Relaxed crystal structures

NbI2Cl3 (Pmmn), relaxed in r2SCAN+rVV10:
{"group": "Pmmn", "origin": 2, "cell": {"a": 7.949, "b": 8.267, "c": 6.646}, "sites": [["Nb", "2a", 0.25, 0.25, 0.1596], ["I", "4e", 0.25, 0.5227, 0.3661], ["Cl", "2a", 0.25, 0.25, 0.8173], ["Cl", "4f", 0.5431, 0.25, 0.1558]]}

NbICl4 (I4), relaxed in r2SCAN+rVV10:
{"group": "I4", "cell": {"a": 7.726, "c": 6.428}, "sites": [["Nb", "2a", 0, 0, 0.048], ["I", "2a", 0, 0, 0.4486], ["Cl", "8c", 0.2885, 0.026, -0.0435]]}

NbI3Cl2 (Imm2), relaxed in r2SCAN+rVV10:
{"group": "Imm2", "cell": {"a": 7.783, "b": 9.032, "c": 6.481}, "sites": [["Nb", "2a", 0, 0, 0.1], ["I", "2a", 0, 0, 0.4978], ["I", "4d", 0, 0.2906, -0.0004], ["Cl", "4c", 0.2872, 0, 0.0096]]}

NbI2Cl3 (Pmn21), relaxed in r2SCAN+rVV10:
{"group": "Pmn2_1", "cell": {"a": 7.752, "b": 8.393, "c": 6.449}, "sites": [["Nb", "2a", 0, 0.2217, 0.1], ["I", "2a", 0, 0.215, 0.4993], ["I", "2a", 0, 0.5353, 0.0071], ["Cl", "2a", 0, -0.0439, -0.0004], ["Cl", "4b", 0.2884, 0.2232, 0.0093]]}

NbI2Cl3 (P21), relaxed in r2SCAN+rVV10:
{"group": "P2_1", "cell": {"a": 7.64, "b": 6.468, "c": 8.361, "beta": 94.76}, "sites": [["Nb", "2a", 0.2437, 0, 0.2639], ["I", "2a", 0.2257, 0.3975, 0.2577], ["I", "2a", 0.3001, 0.8996, 0.959], ["Cl", "2a", 0.0454, 0.4031, 0.7989], ["Cl", "2a", 0.2035, 0.9012, 0.5252], ["Cl", "2a", 0.4614, 0.4286, 0.6743]]}

NbTeCl3 (C2), relaxed in r2SCAN+rVV10:
{"group": "C2", "cell": {"a": 11.164, "b": 5.964, "c": 10.247, "beta": 119.75}, "sites": [["Nb", "4c", 0.1331, 0.1, 0.2129], ["Te", "4c", 0.119, 0.5169, 0.1876], ["Cl", "4c", 0.1201, 0.0281, -0.0365], ["Cl", "4c", 0.3627, 0.0181, 0.3235], ["Cl", "4c", 0.0912, 0.0215, 0.4051]]}

NbIBrCl3 (P21), relaxed in r2SCAN+rVV10:
{"group": "P2_1", "cell": {"a": 7.633, "b": 6.134, "c": 8.269, "beta": 94}, "sites": [["Nb", "2a", 0.2394, 0, 0.265], ["Br", "2a", 0.2263, 0.387, 0.2586], ["I", "2a", 0.3105, 0.8944, 0.9606], ["Cl", "2a", 0.0471, 0.3989, 0.8066], ["Cl", "2a", 0.1842, 0.8962, 0.526], ["Cl", "2a", 0.4691, 0.4205, 0.6624]]}

NbI2Cl3 (P-1), relaxed in r2SCAN+rVV10:
{"group": "P-1", "cell": {"a": 6.127, "b": 6.999, "c": 10.599, "alpha": 65.1, "beta": 107.02, "gamma": 112.19}, "sites": [["Nb", "2i", 0.086, -0.0087, 0.198], ["Cl", "2i", 0.2513, 0.1898, -0.0375], ["I", "2i", 0.4814, 0.228, 0.311], ["I", "2i", 0.1319, 0.2419, -0.422], ["Cl", "2i", -0.1137, 0.2523, 0.1153], ["Cl", "2i", -0.2472, 0.2839, -0.2352]]}

NbI2Cl3 (C2221), relaxed in r2SCAN+rVV10:
{"group": "C222_1", "cell": {"a": 20.059, "b": 6.184, "c": 5.875}, "sites": [["Nb", "4a", 0.0942, 0, 0], ["Cl", "4b", 0, 0.1658, 0.25], ["I", "8c", 0.1831, 0.2044, 0.2562], ["Cl", "8c", 0.0811, -0.2969, 0.2337]]}
